Relaxed structures from a DFT study of SiC adsorbed on Co/Si-terminated CoSi(100)

They can include metastable forms and reference structures, such as a clean host or a free molecule. Learned potentials proposed many of the starting structures, and made any amorphous part.

A slab (CCo48Si49), relaxed in rev-vdW-DF2 with the first 48 atoms held:
98
Lattice="12.4992 0 0 -3.1248 9.3744 0 0 0 22.5" pbc="T T F"
Co 0 2.219 6
Co 6.25 2.219 6
Co 3.125 5.344 6
Co 9.374 5.344 6
Co 0 8.469 6
Co 6.25 8.469 6
Si 0.983 0 6.055
Si 7.232 0 6.055
Si 4.107 3.125 6.055
Si 10.357 3.125 6.055
Si 0.983 6.25 6.055
Si 7.232 6.25 6.055
Si 4.687 0.58 6.874
Si 10.937 0.58 6.874
Co 2.468 1.562 6.929
Co 8.718 1.562 6.929
Si 1.562 3.704 6.874
Si 7.812 3.704 6.874
Co -0.657 4.687 6.929
Co 5.593 4.687 6.929
Si -1.562 6.829 6.874
Si 4.687 6.829 6.874
Co 2.468 7.812 6.929
Co 8.718 7.812 6.929
Co 4.687 2.468 8.21
Co 10.937 2.468 8.21
Co 1.562 5.593 8.21
Co 7.812 5.593 8.21
Co -1.562 8.718 8.21
Co 4.687 8.718 8.21
Si 0.58 1.562 8.264
Si 6.829 1.562 8.264
Si 3.704 4.687 8.264
Si 9.954 4.687 8.264
Si 0.58 7.812 8.264
Si 6.829 7.812 8.264
Co 5.344 0 9.139
Co 11.594 0 9.139
Si 3.125 0.983 9.084
Si 9.374 0.983 9.084
Co 2.219 3.125 9.139
Co 8.469 3.125 9.139
Si 0 4.107 9.084
Si 6.25 4.107 9.084
Co -0.906 6.25 9.139
Co 5.344 6.25 9.139
Si 3.125 7.232 9.084
Si 9.374 7.232 9.084
Co 0.015 2.219 10.416
Co 6.253 2.213 10.423
Co 3.135 5.343 10.431
Co 9.391 5.34 10.44
Co 0.005 8.464 10.425
Co 6.256 8.463 10.428
Si 0.986 0.006 10.48
Si 4.11 3.134 10.498
Si 10.366 3.112 10.461
Si 0.98 6.255 10.493
Si 7.242 6.258 10.511
Si 4.101 9.362 10.492
Si 4.685 0.568 11.305
Si 10.924 0.578 11.283
Co 2.486 1.545 11.305
Co 8.719 1.533 11.294
Si 1.57 3.706 11.298
Si 7.818 3.689 11.292
Co -0.633 4.672 11.298
Co 5.63 4.671 11.312
Si -1.58 6.833 11.334
Si 4.696 6.816 11.309
Co 2.477 7.782 11.316
Co 8.725 7.811 11.331
Co 4.729 2.499 12.623
Co 10.974 2.483 12.592
Co 1.59 5.62 12.623
Co 4.727 8.729 12.614
Co -1.496 8.782 12.604
Si 10.026 4.554 12.735
Co 7.91 5.565 12.664
Si 6.835 1.523 12.821
Si 0.615 1.594 12.829
Si 0.582 7.77 12.844
Si 3.732 4.698 12.86
Si 6.871 7.831 12.881
Co 11.527 0.097 13.428
Co 8.447 3.018 13.424
Co 2.219 3.092 13.397
Co 5.358 6.204 13.425
Co 2.192 9.311 13.41
Si 9.423 0.945 13.48
Si 3.218 0.958 13.474
Si 0.101 4.062 13.482
Si 6.297 4.068 13.469
Co -0.964 6.165 13.466
Si 3.224 7.19 13.476
Si 9.447 7.572 13.612
C 9.569 5.844 14.118
Si 8.459 4.628 14.991

A slab (CCo48Si49), relaxed in rev-vdW-DF2 with the first 48 atoms held:
98
Lattice="12.4992 0 0 -3.1248 9.3744 0 0 0 22.5" pbc="T T F"
Co 0 2.219 6
Co 6.25 2.219 6
Co 3.125 5.344 6
Co 9.374 5.344 6
Co 0 8.469 6
Co 6.25 8.469 6
Si 0.983 0 6.055
Si 7.232 0 6.055
Si 4.107 3.125 6.055
Si 10.357 3.125 6.055
Si 0.983 6.25 6.055
Si 7.232 6.25 6.055
Si 4.687 0.58 6.874
Si 10.937 0.58 6.874
Co 2.468 1.562 6.929
Co 8.718 1.562 6.929
Si 1.562 3.704 6.874
Si 7.812 3.704 6.874
Co -0.657 4.687 6.929
Co 5.593 4.687 6.929
Si -1.562 6.829 6.874
Si 4.687 6.829 6.874
Co 2.468 7.812 6.929
Co 8.718 7.812 6.929
Co 4.687 2.468 8.21
Co 10.937 2.468 8.21
Co 1.562 5.593 8.21
Co 7.812 5.593 8.21
Co -1.562 8.718 8.21
Co 4.687 8.718 8.21
Si 0.58 1.562 8.264
Si 6.829 1.562 8.264
Si 3.704 4.687 8.264
Si 9.954 4.687 8.264
Si 0.58 7.812 8.264
Si 6.829 7.812 8.264
Co 5.344 0 9.139
Co 11.594 0 9.139
Si 3.125 0.983 9.084
Si 9.374 0.983 9.084
Co 2.219 3.125 9.139
Co 8.469 3.125 9.139
Si 0 4.107 9.084
Si 6.25 4.107 9.084
Co -0.906 6.25 9.139
Co 5.344 6.25 9.139
Si 3.125 7.232 9.084
Si 9.374 7.232 9.084
Co 0.008 2.216 10.427
Co 6.262 2.228 10.423
Co 3.131 5.338 10.417
Co 9.392 5.338 10.422
Co 0.012 8.466 10.428
Co 6.265 8.474 10.422
Si 0.984 0.003 10.495
Si 7.231 0.005 10.486
Si 4.109 3.128 10.486
Si 10.354 3.121 10.504
Si 0.983 6.251 10.503
Si 7.237 6.25 10.486
Si 4.699 0.577 11.303
Si 10.938 0.572 11.318
Co 2.486 1.536 11.316
Co 8.728 1.524 11.347
Si 1.567 3.689 11.302
Si 7.825 3.7 11.307
Co -0.634 4.663 11.314
Co 5.608 4.675 11.324
Si -1.557 6.822 11.304
Si 4.691 6.798 11.288
Co 2.482 7.798 11.337
Co 8.748 7.788 11.298
Co 4.722 2.502 12.597
Co 10.97 2.485 12.621
Co 1.611 5.599 12.633
Co 7.86 5.619 12.6
Co -1.514 8.75 12.618
Co 4.743 8.67 12.581
Si 0.601 1.552 12.845
Si 6.842 1.604 12.806
Si 3.749 4.652 12.83
Si 9.984 4.679 12.849
Si 0.594 7.83 12.848
Si 6.902 7.806 12.803
Co 2.209 3.072 13.411
Co 8.455 3.094 13.414
Co -0.912 6.209 13.404
Co 5.391 6.218 13.449
Co 8.457 9.324 13.42
Co 2.246 9.359 13.442
Si 3.233 0.959 13.486
Si 0.084 4.061 13.471
Si 6.344 4.084 13.513
Si 3.023 7.169 13.53
Si 9.471 7.205 13.476
Si 9.446 0.949 13.586
C 4.654 7.497 14.479
Si 4.155 9.212 14.917

A slab (CCo48Si49), relaxed in rev-vdW-DF2 with the first 48 atoms held:
98
Lattice="12.4992 0 0 -3.1248 9.3744 0 0 0 22.5" pbc="T T F"
Co 0 2.219 6
Co 6.25 2.219 6
Co 3.125 5.344 6
Co 9.374 5.344 6
Co 0 8.469 6
Co 6.25 8.469 6
Si 0.983 0 6.055
Si 7.232 0 6.055
Si 4.107 3.125 6.055
Si 10.357 3.125 6.055
Si 0.983 6.25 6.055
Si 7.232 6.25 6.055
Si 4.687 0.58 6.874
Si 10.937 0.58 6.874
Co 2.468 1.562 6.929
Co 8.718 1.562 6.929
Si 1.562 3.704 6.874
Si 7.812 3.704 6.874
Co -0.657 4.687 6.929
Co 5.593 4.687 6.929
Si -1.562 6.829 6.874
Si 4.687 6.829 6.874
Co 2.468 7.812 6.929
Co 8.718 7.812 6.929
Co 4.687 2.468 8.21
Co 10.937 2.468 8.21
Co 1.562 5.593 8.21
Co 7.812 5.593 8.21
Co -1.562 8.718 8.21
Co 4.687 8.718 8.21
Si 0.58 1.562 8.264
Si 6.829 1.562 8.264
Si 3.704 4.687 8.264
Si 9.954 4.687 8.264
Si 0.58 7.812 8.264
Si 6.829 7.812 8.264
Co 5.344 0 9.139
Co 11.594 0 9.139
Si 3.125 0.983 9.084
Si 9.374 0.983 9.084
Co 2.219 3.125 9.139
Co 8.469 3.125 9.139
Si 0 4.107 9.084
Si 6.25 4.107 9.084
Co -0.906 6.25 9.139
Co 5.344 6.25 9.139
Si 3.125 7.232 9.084
Si 9.374 7.232 9.084
Co 0.004 2.214 10.425
Co 6.271 2.207 10.419
Si 4.128 3.084 10.439
Co 3.12 5.342 10.403
Co 9.383 5.338 10.432
Co 0.009 8.469 10.435
Co 6.252 8.46 10.426
Si 0.976 -0.001 10.502
Si 10.357 3.127 10.503
Si 7.233 6.247 10.493
Si 0.978 6.262 10.517
Si 4.107 9.373 10.49
Si 4.676 0.578 11.305
Si 10.937 0.564 11.303
Co 8.734 1.535 11.31
Co 2.469 1.551 11.315
Si 1.546 3.683 11.309
Si 7.825 3.693 11.305
Co -0.625 4.66 11.326
Co 5.64 4.658 11.284
Si -1.561 6.817 11.306
Si 4.681 6.832 11.313
Co 2.475 7.809 11.329
Co 8.722 7.779 11.313
Si 3.715 4.601 12.496
Co 4.72 2.504 12.594
Co 10.989 2.481 12.62
Co 7.833 5.604 12.629
Co -1.528 8.734 12.617
Co 4.725 8.75 12.622
Co 1.643 5.589 12.651
Si 6.857 1.575 12.836
Si 0.622 1.55 12.892
Si 9.979 4.673 12.853
Si 0.607 7.83 12.891
Si 6.828 7.76 12.851
Co 8.462 3.073 13.41
Co 5.303 6.132 13.442
Co -0.909 6.2 13.409
Co 8.445 9.312 13.398
Co 5.278 0.073 13.45
Si 9.464 0.941 13.469
Si 3.17 0.962 13.508
Co 2.258 3.085 13.48
Si 6.335 4.039 13.531
Si 0.091 4.062 13.495
Si 9.463 7.187 13.465
Si 3.139 7.478 13.604
C 3.379 5.734 14.059
Si 3.939 4.199 14.961

A slab (CCo48Si49), relaxed in rev-vdW-DF2 with the first 48 atoms held:
98
Lattice="12.4992 0 0 -3.1248 9.3744 0 0 0 22.5" pbc="T T F"
Co 0 2.219 6
Co 6.25 2.219 6
Co 3.125 5.344 6
Co 9.374 5.344 6
Co 0 8.469 6
Co 6.25 8.469 6
Si 0.983 0 6.055
Si 7.232 0 6.055
Si 4.107 3.125 6.055
Si 10.357 3.125 6.055
Si 0.983 6.25 6.055
Si 7.232 6.25 6.055
Si 4.687 0.58 6.874
Si 10.937 0.58 6.874
Co 2.468 1.562 6.929
Co 8.718 1.562 6.929
Si 1.562 3.704 6.874
Si 7.812 3.704 6.874
Co -0.657 4.687 6.929
Co 5.593 4.687 6.929
Si -1.562 6.829 6.874
Si 4.687 6.829 6.874
Co 2.468 7.812 6.929
Co 8.718 7.812 6.929
Co 4.687 2.468 8.21
Co 10.937 2.468 8.21
Co 1.562 5.593 8.21
Co 7.812 5.593 8.21
Co -1.562 8.718 8.21
Co 4.687 8.718 8.21
Si 0.58 1.562 8.264
Si 6.829 1.562 8.264
Si 3.704 4.687 8.264
Si 9.954 4.687 8.264
Si 0.58 7.812 8.264
Si 6.829 7.812 8.264
Co 5.344 0 9.139
Co 11.594 0 9.139
Si 3.125 0.983 9.084
Si 9.374 0.983 9.084
Co 2.219 3.125 9.139
Co 8.469 3.125 9.139
Si 0 4.107 9.084
Si 6.25 4.107 9.084
Co -0.906 6.25 9.139
Co 5.344 6.25 9.139
Si 3.125 7.232 9.084
Si 9.374 7.232 9.084
Co 0.007 2.205 10.424
Co 6.267 2.236 10.436
Co 3.126 5.327 10.421
Co 9.38 5.339 10.44
Co 0.016 8.464 10.417
Co 6.258 8.467 10.426
Si 7.229 0.017 10.489
Si 4.109 3.122 10.495
Si 10.355 3.122 10.496
Si 0.98 6.241 10.49
Si 7.24 6.258 10.517
Si -2.141 9.368 10.493
Si 4.69 0.573 11.301
Si 10.945 0.57 11.306
Co 2.484 1.527 11.312
Co 8.728 1.56 11.302
Si 1.564 3.675 11.301
Si 7.827 3.728 11.318
Co -0.64 4.644 11.306
Co 5.601 4.675 11.33
Si -1.541 6.815 11.287
Si 4.662 6.835 11.261
Co 2.479 7.791 11.291
Co 8.756 7.801 11.331
Co 4.733 2.483 12.62
Co 10.968 2.457 12.618
Co 1.598 5.595 12.602
Co -1.487 8.735 12.607
Co 4.708 8.738 12.607
Co 7.844 5.663 12.695
Si 0.586 1.498 12.849
Si 3.697 4.629 12.832
Si 0.634 7.798 12.836
Si 6.779 7.835 12.769
Si 6.874 1.544 12.852
Si 10.012 4.662 12.87
Co 2.193 3.039 13.413
Co 8.45 3.105 13.428
Co -0.837 6.169 13.389
Co 5.275 6.18 13.389
Co 2.218 9.328 13.407
Si 3.225 0.935 13.479
Si 9.405 0.976 13.484
Si 0.092 4.025 13.462
Si 6.336 4.036 13.469
Si 3.174 7.198 13.459
Co 8.379 9.3 13.486
Si 9.701 7.186 13.571
C 8.054 7.472 14.295
Si 6.787 6.347 14.995

A slab (CCo48Si49), relaxed in rev-vdW-DF2 with the first 48 atoms held:
98
Lattice="12.4992 0 0 -3.1248 9.3744 0 0 0 22.5" pbc="T T F"
Co 0 2.219 6
Co 6.25 2.219 6
Co 3.125 5.344 6
Co 9.374 5.344 6
Co 0 8.469 6
Co 6.25 8.469 6
Si 0.983 0 6.055
Si 7.232 0 6.055
Si 4.107 3.125 6.055
Si 10.357 3.125 6.055
Si 0.983 6.25 6.055
Si 7.232 6.25 6.055
Si 4.687 0.58 6.874
Si 10.937 0.58 6.874
Co 2.468 1.562 6.929
Co 8.718 1.562 6.929
Si 1.562 3.704 6.874
Si 7.812 3.704 6.874
Co -0.657 4.687 6.929
Co 5.593 4.687 6.929
Si -1.562 6.829 6.874
Si 4.687 6.829 6.874
Co 2.468 7.812 6.929
Co 8.718 7.812 6.929
Co 4.687 2.468 8.21
Co 10.937 2.468 8.21
Co 1.562 5.593 8.21
Co 7.812 5.593 8.21
Co -1.562 8.718 8.21
Co 4.687 8.718 8.21
Si 0.58 1.562 8.264
Si 6.829 1.562 8.264
Si 3.704 4.687 8.264
Si 9.954 4.687 8.264
Si 0.58 7.812 8.264
Si 6.829 7.812 8.264
Co 5.344 0 9.139
Co 11.594 0 9.139
Si 3.125 0.983 9.084
Si 9.374 0.983 9.084
Co 2.219 3.125 9.139
Co 8.469 3.125 9.139
Si 0 4.107 9.084
Si 6.25 4.107 9.084
Co -0.906 6.25 9.139
Co 5.344 6.25 9.139
Si 3.125 7.232 9.084
Si 9.374 7.232 9.084
Co 0.021 2.214 10.421
Co 6.263 2.226 10.425
Co 3.134 5.334 10.422
Co 9.377 5.343 10.431
Co 0.009 8.467 10.423
Co 6.265 8.472 10.426
Si 7.234 0.01 10.482
Si 4.11 3.126 10.497
Si 10.365 3.125 10.483
Si 0.982 6.25 10.489
Si 7.229 6.251 10.5
Si -2.142 9.373 10.497
Si 4.694 0.567 11.302
Si 10.956 0.574 11.301
Co 2.493 1.541 11.311
Co 8.734 1.549 11.316
Si 1.568 3.694 11.304
Si 7.829 3.695 11.304
Co -0.632 4.663 11.302
Si -1.56 6.822 11.309
Si 4.677 6.834 11.275
Co 2.476 7.788 11.301
Co 8.73 7.776 11.334
Co 5.606 4.675 11.364
Co 4.725 2.469 12.624
Co 10.998 2.482 12.593
Co 1.613 5.623 12.608
Co -1.518 8.741 12.612
Co 4.725 8.739 12.59
Co 7.841 5.575 12.651
Si 6.889 1.499 12.845
Si 0.62 1.552 12.844
Si 3.721 4.694 12.815
Si 10.022 4.667 12.822
Si 0.607 7.802 12.844
Si 6.849 7.878 12.825
Co 2.213 3.084 13.407
Co 8.518 3.072 13.442
Co -0.907 6.201 13.409
Co 5.384 6.285 13.45
Co 2.212 9.316 13.411
Co 8.47 9.326 13.418
Si 3.209 0.94 13.475
Si 9.483 0.961 13.5
Si 6.297 3.859 13.475
Si 0.098 4.079 13.482
Si 3.217 7.207 13.474
Si 9.489 7.2 13.532
C 6.651 5.461 14.44
Si 8.221 4.725 15.035
